Relaxed structures: Pm-3m HoMg(110) on Ia-3 Pr2O3(110)

9 cells of HoMg(110) on 2 of Pr2O3(110), with [2-21] along [001]; the film is strained by −0.7% and −0.7% in the plane and +0.4% along its normal. The learned potential PET-MAD placed the film on the substrate, for up to three pairs of terminations. DFT then relaxed up to 6 Å on each side of the interface, with the rest of the substrate held and the rest of the film rigid, and the same atoms of each slab alone.

The interface (45 Ho, 45 Mg, 120 O and 80 Pr atoms), relaxed in r2SCAN+rVV10:
290
Lattice="6.4756 9.1578 0 -12.9511 9.1578 0 0 0 46.08" pbc="T T F"
Pr 1.831 5.555 7.109
Pr -1.407 14.713 7.109
O -3.912 8.458 7.209
O 5.801 8.458 7.209
O -7.443 10.045 7.186
O 2.271 10.045 7.186
O -5.553 5.484 7.284
Pr -1.797 7.779 7.334
Pr -8.306 12.313 7.344
Pr 1.408 12.313 7.344
O -8.791 14.642 7.284
Pr -5.035 16.937 7.334
O -0.451 5.91 7.405
O -3.688 15.068 7.405
O 2.131 3.393 7.51
Pr -5.161 10.419 7.528
Pr 4.552 10.419 7.528
O -1.107 12.551 7.51
O -2.844 3.48 7.616
O -6.082 12.637 7.616
Pr -5.01 6.978 8.937
Pr 4.704 6.978 8.937
O -10.531 9.1 8.881
O -0.818 9.1 8.881
O -7.52 6.778 9.028
O 2.193 6.778 9.028
O -0.578 2.376 9.177
Pr -1.568 4.563 9.172
Pr -8.118 9.155 9.239
Pr 1.596 9.155 9.239
O -3.816 11.533 9.177
Pr -4.806 13.721 9.172
O -2.627 6.776 9.259
O -5.865 15.933 9.259
O -5.731 9.26 9.513
O 3.983 9.26 9.513
Pr -11.202 11.351 9.494
Pr -1.489 11.351 9.494
O -8.711 11.514 9.488
O 1.002 11.514 9.488
O -2.682 3.436 11.106
O -5.403 5.918 11.098
Pr -1.449 7.882 11.069
O -5.92 12.594 11.106
O -8.641 15.076 11.098
Pr -4.687 17.04 11.069
O -0.545 5.603 11.209
O -3.783 14.761 11.209
Pr -1.466 1.405 11.267
Pr -7.908 5.985 11.279
Pr 1.805 5.985 11.279
Pr -4.703 10.563 11.267
O 2.204 3.648 11.358
O -8.848 8.288 11.416
O 0.865 8.288 11.416
O -12.084 10.046 11.426
O -2.37 10.046 11.426
O -1.033 12.806 11.358
Pr -5.024 3.571 11.487
Pr -8.262 12.729 11.487
Pr -1.813 4.716 13.047
O -5.59 9.149 12.97
O 4.124 9.149 12.97
Pr -5.051 13.874 13.047
O -2.462 7.107 13.068
O -5.7 16.265 13.068
O -8.938 11.14 13.187
O 0.775 11.14 13.187
Pr 1.619 2.289 13.285
Pr -4.857 6.868 13.285
Pr 4.857 6.868 13.285
Pr -1.619 11.447 13.285
O -0.775 2.597 13.383
O -4.013 11.755 13.383
O -7.251 6.63 13.502
O 2.462 6.63 13.502
Pr -7.9 9.021 13.523
Pr 1.813 9.021 13.523
O -4.124 4.588 13.601
O -7.361 13.746 13.601
Pr -1.425 1.008 15.03
Pr -4.663 10.165 15.03
O 2.352 3.703 15.102
O -0.886 5.446 15.118
O -0.886 12.861 15.102
O -4.124 14.604 15.118
O -11.905 10.091 15.2
O -2.192 10.091 15.2
Pr -1.813 7.739 15.268
O -9.183 8.165 15.335
O 0.531 8.165 15.335
Pr -8.289 12.318 15.268
Pr 1.425 12.318 15.268
Pr -5.051 16.896 15.268
O -4.284 7.848 15.418
O 5.43 7.849 15.418
O -7.006 10.32 15.433
O 2.707 10.32 15.433
Pr -8.289 5.861 15.506
Pr 1.425 5.861 15.506
O -4.013 4.51 16.935
O -7.251 13.668 16.935
O -1.046 2.242 17.033
Pr 1.425 2.427 17.013
O -4.284 11.4 17.033
Pr -1.813 11.585 17.013
O -7.006 7.003 17.152
O 2.707 7.003 17.152
Pr -1.619 4.579 17.251
Pr -8.094 9.158 17.251
Pr 1.619 9.158 17.251
O -9.183 11.312 17.349
O 0.531 11.312 17.349
Pr -4.857 13.737 17.251
Pr -4.663 6.731 17.488
O -2.192 6.916 17.468
Pr -7.9 15.889 17.488
O -5.43 16.074 17.468
O 0.775 4.648 17.566
O -2.463 13.806 17.566
Pr -4.663 3.297 18.996
Pr -7.9 12.455 18.996
O -9.183 7.996 19.068
O 0.531 7.996 19.068
O -11.905 10.467 19.084
O -2.192 10.467 19.084
Pr -1.425 1.419 19.233
Pr -7.9 5.998 19.233
Pr 1.813 5.998 19.233
O -7.006 10.15 19.166
O 2.707 10.15 19.166
Pr -4.663 10.577 19.233
O -4.284 8.225 19.301
O 5.43 8.225 19.301
O -2.352 3.712 19.383
O -5.59 5.455 19.399
O -5.59 12.87 19.383
O -8.828 14.613 19.399
Pr -11.526 8.15 19.471
Pr -1.813 8.15 19.471
O 0.874 4.593 20.942
O -2.414 13.691 20.874
Pr -8.255 9.31 20.992
Pr 1.435 9.312 20.99
O -8.934 11.708 21.027
O 0.789 11.655 21.012
O -2.469 6.558 21.119
O -5.697 15.746 21.145
Pr 1.617 2.319 21.204
Pr -4.871 6.863 21.2
Pr 4.848 6.885 21.205
Pr -1.635 11.435 21.248
O -7.255 7.177 21.277
O 2.462 7.186 21.324
Pr -1.431 4.428 21.446
O -0.769 2.007 21.498
O -0.907 9.141 21.484
O -4.061 11.14 21.456
Pr -4.703 13.556 21.476
O -10.586 9.176 21.585
Pr -1.444 14.685 22.915
O -5.452 5.456 23.014
Pr 1.822 5.638 22.998
Pr -1.816 7.856 23.142
O -7.45 10.036 23.108
O 2.437 9.971 23.094
O -8.705 14.687 23.053
O -4.151 8.213 23.16
O 5.638 8.217 23.154
Pr -5.008 16.957 23.154
O 2.143 3.337 23.343
O -2.573 3.555 23.328
Pr 1.485 12.313 23.252
Pr -8.267 12.351 23.272
O -0.93 12.409 23.326
O -5.946 12.725 23.312
O -0.538 5.885 23.371
O -3.859 14.939 23.393
Pr -5.081 10.407 23.542
Pr 4.677 10.41 23.654
O -0.696 9.27 24.518
O -7.562 6.942 24.623
O -3.566 11.715 24.634
Pr -5.257 6.942 24.859
Pr 4.655 6.944 24.905
Pr -1.539 4.719 25.092
Pr -8.304 9.011 25.11
O -10.934 9.077 25.195
Pr 1.563 9.1 25.18
Pr -4.687 13.642 25.163
O 2.349 6.52 25.271
Pr -1.393 11.278 25.323
Pr -11.246 11.425 25.304
O -8.801 11.426 25.384
O 1.152 11.445 25.387
O -0.729 2.491 25.542
O 3.965 9.07 25.538
O -5.911 9.161 25.578
O -3.396 5.806 25.742
O -4.702 15.55 26.781
Ho -11.704 8.395 27.122
Ho 2.374 5.798 27.287
Mg 1.583 11.778 27.336
Ho -8.165 11.993 27.311
Ho -1.276 2.52 27.649
Mg 3.912 8.793 27.615
Ho -5.748 9.072 27.668
Ho -3.588 5.766 27.84
Mg -6.717 14.834 27.803
Mg -6.805 5.867 28.021
Mg -2.569 8.915 28.123
Mg -4.723 11.975 28.245
Mg -0.512 5.652 28.341
Ho -3.477 14.893 28.384
Mg 1.803 2.771 28.476
Ho 0.528 8.799 28.522
Mg -8.851 8.962 28.459
Ho -1.493 11.912 28.655
Ho 2.842 10.415 30.367
Mg -9.056 13.448 30.444
Mg -0.294 1.202 30.534
Ho 5.021 7.367 30.467
Mg -6.881 10.436 30.53
Mg -2.443 4.278 30.645
Mg -4.706 7.348 30.613
Ho -5.745 4.224 30.666
Mg -4.71 16.614 30.701
Mg 1.848 7.22 30.758
Ho -3.595 10.397 30.837
Ho -5.758 13.512 30.805
Ho -7.908 7.259 30.878
Ho -1.453 7.375 30.862
Ho -10.062 10.413 30.949
Ho 0.723 4.289 30.969
Mg -0.357 10.37 31.012
Mg -2.547 13.436 31.022
Ho -1.443 2.755 33.443
Mg 1.795 2.755 33.443
Mg -6.839 5.807 33.443
Ho -3.601 5.807 33.443
Mg -0.363 5.807 33.443
Ho 2.874 5.807 33.443
Ho -12.235 8.86 33.443
Mg -8.997 8.86 33.443
Ho -5.76 8.86 33.443
Mg -2.522 8.86 33.443
Ho 0.716 8.86 33.443
Mg 3.954 8.86 33.443
Ho -7.918 11.912 33.443
Mg -4.68 11.912 33.443
Ho -1.443 11.912 33.443
Mg 1.795 11.912 33.443
Mg -6.839 14.965 33.443
Ho -3.601 14.965 33.443
Mg -0.361 1.231 36.092
Mg -2.52 4.284 36.092
Mg -4.678 7.336 36.092
Mg 1.797 7.336 36.092
Mg -6.837 10.389 36.092
Mg -0.361 10.389 36.092
Mg -8.995 13.442 36.092
Mg -2.52 13.442 36.092
Mg -4.678 16.494 36.092
Ho -5.762 4.282 36.182
Ho 0.714 4.282 36.182
Ho -7.92 7.334 36.182
Ho -1.445 7.334 36.182
Ho 5.031 7.334 36.182
Ho -10.079 10.387 36.182
Ho -3.603 10.387 36.182
Ho 2.872 10.387 36.182
Ho -5.762 13.439 36.182
Ho -1.447 2.755 38.717
Ho -3.605 5.808 38.717
Ho 2.87 5.808 38.717
Ho -12.239 8.861 38.717
Ho -5.764 8.861 38.717
Ho 0.712 8.861 38.717
Ho -7.922 11.913 38.717
Ho -1.447 11.913 38.717
Ho -3.605 14.966 38.717
Mg 1.792 2.758 38.874
Mg -6.842 5.811 38.874
Mg -0.367 5.811 38.874
Mg -9.001 8.864 38.874
Mg -2.525 8.864 38.874
Mg 3.95 8.864 38.874
Mg -4.684 11.916 38.874
Mg 1.792 11.916 38.874
Mg -6.842 14.969 38.874

The strained slab of Pm-3m HoMg(110) alone (45 Ho and 45 Mg atoms), relaxed in r2SCAN+rVV10:
90
Lattice="6.4756 9.1578 0 -12.9511 9.1578 0 0 0 24" pbc="T T F"
Mg 1.743 2.838 6.548
Mg -6.892 5.89 6.548
Mg -0.416 5.89 6.548
Mg -9.05 8.943 6.548
Mg -2.574 8.943 6.548
Mg 3.901 8.943 6.548
Mg -4.733 11.995 6.548
Mg 1.743 11.995 6.548
Mg -6.891 15.048 6.548
Ho -1.495 2.837 6.869
Ho -3.654 5.89 6.869
Ho 2.822 5.89 6.869
Ho -12.288 8.943 6.869
Ho -5.812 8.943 6.869
Ho 0.663 8.943 6.869
Ho -7.971 11.995 6.869
Ho -1.495 11.995 6.869
Ho -3.654 15.048 6.869
Ho -5.812 4.364 9.244
Ho 0.664 4.364 9.244
Ho -7.97 7.417 9.244
Ho -1.495 7.417 9.244
Ho 4.981 7.417 9.244
Ho -10.129 10.47 9.244
Ho -3.653 10.47 9.244
Ho 2.822 10.47 9.244
Ho -5.812 13.522 9.244
Mg -0.415 1.312 9.422
Mg -2.574 4.364 9.422
Mg -4.732 7.417 9.422
Mg 1.743 7.417 9.422
Mg -6.891 10.469 9.422
Mg -0.415 10.469 9.422
Mg -9.05 13.522 9.422
Mg -2.574 13.522 9.422
Mg -4.732 16.575 9.422
Ho -1.494 2.838 12.003
Mg 1.744 2.838 12.003
Mg -6.891 5.891 12.003
Ho -3.653 5.891 12.003
Mg -0.415 5.891 12.003
Ho 2.823 5.891 12.003
Ho -12.287 8.943 12.003
Mg -9.049 8.943 12.003
Ho -5.811 8.943 12.003
Mg -2.574 8.943 12.003
Ho 0.664 8.943 12.003
Mg 3.902 8.943 12.003
Ho -7.97 11.996 12.003
Mg -4.732 11.996 12.003
Ho -1.494 11.996 12.003
Mg 1.744 11.996 12.003
Mg -6.891 15.049 12.003
Ho -3.653 15.049 12.003
Mg -0.413 1.315 14.653
Ho -5.813 4.365 14.743
Mg -2.572 4.367 14.653
Ho 0.662 4.365 14.743
Ho -7.972 7.418 14.743
Mg -4.73 7.42 14.653
Ho -1.496 7.418 14.743
Mg 1.746 7.42 14.653
Ho 4.979 7.418 14.743
Ho -10.13 10.47 14.743
Mg -6.889 10.472 14.653
Ho -3.655 10.47 14.743
Mg -0.413 10.472 14.653
Ho 2.821 10.47 14.743
Mg -9.047 13.525 14.653
Ho -5.813 13.523 14.743
Mg -2.572 13.525 14.653
Mg -4.73 16.578 14.653
Ho -1.498 2.839 17.277
Ho -3.657 5.891 17.277
Ho 2.818 5.891 17.277
Ho -12.291 8.944 17.277
Ho -5.816 8.944 17.277
Ho 0.66 8.944 17.277
Ho -7.974 11.997 17.277
Ho -1.498 11.997 17.277
Ho -3.657 15.049 17.277
Mg 1.74 2.842 17.434
Mg -6.894 5.894 17.434
Mg -0.418 5.894 17.434
Mg -9.053 8.947 17.434
Mg -2.577 8.947 17.434
Mg 3.899 8.947 17.434
Mg -4.736 12 17.434
Mg 1.74 12 17.434
Mg -6.894 15.052 17.434

The interface (45 Ho, 45 Mg, 120 O and 80 Pr atoms), relaxed in r2SCAN+rVV10:
290
Lattice="6.4756 9.1578 0 -12.9511 9.1578 0 0 0 44.8" pbc="T T F"
O 0.867 4.52 6.567
Pr -8.258 9.441 6.611
Pr 1.456 9.441 6.611
O -8.866 11.679 6.629
O 0.847 11.679 6.629
O -2.37 13.678 6.567
Pr 1.647 2.365 6.845
O -2.651 6.357 6.758
Pr -4.807 6.928 6.828
O -7.085 7.421 6.83
O 2.628 7.421 6.83
Pr -1.591 11.523 6.845
O -5.889 15.515 6.758
Pr -8.045 16.085 6.828
Pr -1.375 4.418 7.013
Pr -4.613 13.576 7.013
O -0.674 2.063 7.093
O -3.912 11.221 7.093
O -10.396 9.203 7.173
O -0.683 9.203 7.173
Pr -7.924 5.714 8.361
Pr 1.79 5.714 8.361
O -4.131 8.238 8.543
O 5.583 8.238 8.543
O -5.433 5.608 8.56
O -7.382 10.067 8.624
O 2.331 10.067 8.624
O -8.67 14.766 8.56
Pr -1.758 7.761 8.664
Pr -4.996 16.919 8.664
O -0.553 5.709 8.847
Pr -8.25 12.398 8.757
Pr 1.463 12.398 8.757
O -3.791 14.867 8.847
O 2.217 3.319 8.885
O -2.652 3.578 8.859
O -1.02 12.477 8.885
O -5.89 12.736 8.859
Pr -1.752 1.298 8.98
Pr -4.99 10.456 8.98
O -7.513 6.82 10.524
O 2.2 6.82 10.524
O -10.489 9.086 10.462
O -0.776 9.086 10.462
Pr -5.032 6.99 10.551
Pr 4.681 6.99 10.551
O -0.522 2.432 10.694
O -3.759 11.59 10.694
Pr -1.594 4.591 10.762
O -2.681 6.737 10.814
Pr -8.093 9.174 10.775
Pr 1.621 9.174 10.775
Pr -4.831 13.749 10.762
O -5.919 15.895 10.814
Pr -11.139 11.337 10.978
Pr -1.426 11.337 10.978
O -8.676 11.52 10.977
O 1.038 11.52 10.977
O -5.668 9.204 11.062
O 4.045 9.204 11.062
Pr -11.138 7.876 12.539
Pr -1.425 7.876 12.539
O -2.707 3.417 12.611
O -5.43 5.888 12.627
O -5.945 12.575 12.611
O -8.667 15.046 12.627
O -0.531 5.571 12.709
O -3.769 14.729 12.709
Pr -1.425 1.419 12.777
O 2.192 3.646 12.844
Pr -7.9 5.998 12.777
Pr 1.813 5.998 12.777
Pr -4.663 10.577 12.777
O -1.046 12.804 12.844
O -8.828 8.291 12.926
O 0.886 8.291 12.926
O -12.065 10.034 12.942
O -2.352 10.034 12.942
Pr -5.051 3.571 13.014
Pr -8.289 12.729 13.014
O -5.59 9.149 14.444
O 4.124 9.149 14.444
Pr -1.813 4.716 14.522
O -2.462 7.107 14.542
Pr -5.051 13.874 14.522
O -5.7 16.265 14.542
O -8.938 11.14 14.661
O 0.775 11.14 14.661
Pr 1.619 2.289 14.759
Pr -4.857 6.868 14.759
Pr 4.857 6.868 14.759
Pr -1.619 11.447 14.759
O -0.775 2.597 14.857
O -4.013 11.755 14.857
O -7.251 6.63 14.977
O 2.462 6.63 14.977
Pr -7.9 9.021 14.997
Pr 1.813 9.021 14.997
O -4.124 4.588 15.075
O -7.361 13.746 15.075
Pr -1.425 1.008 16.504
Pr -4.663 10.165 16.504
O 2.352 3.703 16.576
O -0.886 5.446 16.592
O -0.886 12.861 16.576
O -4.124 14.604 16.592
Pr -1.813 7.739 16.742
O -11.905 10.091 16.674
O -2.192 10.091 16.674
Pr -8.289 12.318 16.742
Pr 1.425 12.318 16.742
Pr -5.051 16.896 16.742
O -9.183 8.165 16.81
O 0.531 8.165 16.81
O -4.284 7.848 16.892
O 5.43 7.849 16.892
O -7.006 10.32 16.908
O 2.707 10.32 16.908
Pr -8.289 5.861 16.98
Pr 1.425 5.861 16.98
O -4.013 4.51 18.409
O -7.251 13.668 18.409
O -1.046 2.242 18.507
Pr 1.425 2.427 18.487
O -4.284 11.4 18.507
Pr -1.813 11.585 18.487
O -7.006 7.003 18.627
O 2.707 7.003 18.627
Pr -1.619 4.579 18.725
Pr -8.094 9.158 18.725
Pr 1.619 9.158 18.725
Pr -4.857 13.737 18.725
O -9.183 11.312 18.823
O 0.531 11.312 18.823
O -2.192 6.916 18.942
O -5.43 16.074 18.942
O 0.775 4.648 19.04
Pr -4.663 6.731 18.962
O -2.463 13.806 19.04
Pr -7.9 15.889 18.962
Pr -4.63 3.318 20.485
O 0.553 8.012 20.547
O -11.918 10.429 20.544
Pr -7.878 12.442 20.484
O -9.186 7.978 20.56
O -7.012 10.165 20.629
O 2.716 10.154 20.613
O -2.181 10.522 20.604
Pr -1.443 1.402 20.675
Pr -7.892 5.993 20.697
Pr 1.786 5.991 20.693
Pr -4.652 10.607 20.737
O -4.241 8.243 20.762
O 5.436 8.175 20.818
O -8.865 14.57 20.836
O -2.309 3.721 20.876
O -5.573 5.491 20.902
Pr -1.798 8.194 20.892
O -5.555 12.937 20.959
Pr -5.058 17.276 20.969
O 0.764 4.624 22.406
Pr 1.484 9.286 22.445
O 0.777 11.623 22.414
Pr -8.292 9.272 22.462
O -9.016 11.663 22.452
O -2.315 13.762 22.482
O -2.41 6.652 22.63
Pr 1.546 2.289 22.651
Pr -4.802 6.872 22.716
O -7.177 7.201 22.728
O 2.471 7.156 22.741
O -5.656 15.716 22.712
Pr -8.111 15.88 22.671
Pr -1.567 11.468 22.799
O -0.792 2.042 22.856
O -0.827 9.207 22.922
O -3.96 11.3 22.916
O -10.651 9.18 23.022
Pr -1.523 4.41 23.073
Pr -4.649 13.611 23.149
Pr -7.717 5.614 24.33
Pr 1.648 5.668 24.387
Pr 1.718 12.415 24.43
Pr -1.735 7.929 24.525
Pr -5.269 10.294 24.497
O -8.892 14.516 24.49
O -5.343 5.543 24.622
Pr 4.707 10.136 24.62
O 5.472 7.874 24.706
O -7.566 9.936 24.658
O 2.344 9.958 24.688
Pr -8.611 12.137 24.714
Pr -5.033 16.954 24.696
O -6.138 12.561 24.788
O 1.839 3.313 24.856
O -3.979 8.379 24.944
O -0.727 12.475 24.89
O -2.473 3.282 25.003
O -0.748 5.826 24.974
O -3.523 15.103 25.018
Ho 4.613 6.521 26.211
Mg -5.239 5.81 26.65
Mg -7.631 9.153 26.577
Ho 0.913 2.924 26.739
Ho 1.963 9.288 26.669
Ho -6.071 12.656 26.948
Ho -1.383 5.805 27.036
Ho -0.433 12.089 26.955
Mg -2.793 2.972 27.097
Ho -4.034 8.647 27.127
Ho -2.908 15.102 27.117
Mg -3.353 11.659 27.505
Mg -1.011 9.027 27.644
Mg 5.714 9.361 27.604
Mg 1.675 6.249 27.667
Ho -10.539 9.262 27.816
Mg -9.16 12.642 27.831
Mg -5.736 15.6 27.844
Ho -6.488 7.526 29.433
Ho -4.226 4.625 29.622
Mg 3.495 7.651 29.66
Mg 1.139 10.683 29.741
Mg -5.271 10.597 29.783
Mg -0.906 4.525 29.913
Mg -1.034 13.704 29.888
Mg -7.449 13.926 29.899
Ho -2.093 1.617 30
Mg 1.111 1.74 30.027
Mg -3.045 7.582 29.957
Ho -8.51 10.6 30.044
Ho -4.233 13.664 30.025
Mg -9.577 7.49 30.115
Ho 2.226 4.641 30.213
Ho 0.195 7.627 30.161
Ho -2.049 10.659 30.159
Ho -6.249 17.024 30.301
Mg -3.11 3.077 32.673
Ho 0.128 3.077 32.673
Ho -8.506 6.13 32.673
Mg -5.269 6.13 32.673
Ho -2.031 6.13 32.673
Mg 1.207 6.13 32.673
Ho -10.665 9.182 32.673
Mg -7.427 9.182 32.673
Ho -4.189 9.182 32.673
Mg -0.952 9.182 32.673
Ho 2.286 9.182 32.673
Mg 5.524 9.182 32.673
Mg -9.586 12.235 32.673
Ho -6.348 12.235 32.673
Mg -3.11 12.235 32.673
Ho 0.128 12.235 32.673
Ho -8.506 15.287 32.673
Mg -5.269 15.287 32.673
Mg -0.95 4.606 35.323
Mg -9.584 7.659 35.323
Mg -3.108 7.659 35.323
Mg 3.368 7.659 35.323
Mg -11.742 10.711 35.323
Mg -5.266 10.711 35.323
Mg 1.209 10.711 35.323
Mg -7.425 13.764 35.323
Mg -0.949 13.764 35.323
Ho -2.033 1.551 35.413
Ho -4.191 4.604 35.413
Ho 2.284 4.604 35.413
Ho -6.35 7.657 35.413
Ho 0.126 7.657 35.413
Ho -8.508 10.709 35.413
Ho -2.033 10.709 35.413
Ho -4.191 13.762 35.413
Ho -6.35 16.814 35.413
Ho 0.124 3.078 37.947
Ho -8.511 6.13 37.947
Ho -2.035 6.13 37.947
Ho -10.669 9.183 37.947
Ho -4.194 9.183 37.947
Ho 2.282 9.183 37.947
Ho -6.352 12.236 37.947
Ho 0.124 12.236 37.947
Ho -8.511 15.288 37.947
Mg -3.114 3.081 38.105
Mg -5.272 6.133 38.105
Mg 1.204 6.133 38.105
Mg -7.431 9.186 38.105
Mg -0.955 9.186 38.105
Mg 5.521 9.186 38.105
Mg -9.589 12.239 38.105
Mg -3.113 12.239 38.105
Mg -5.272 15.291 38.105
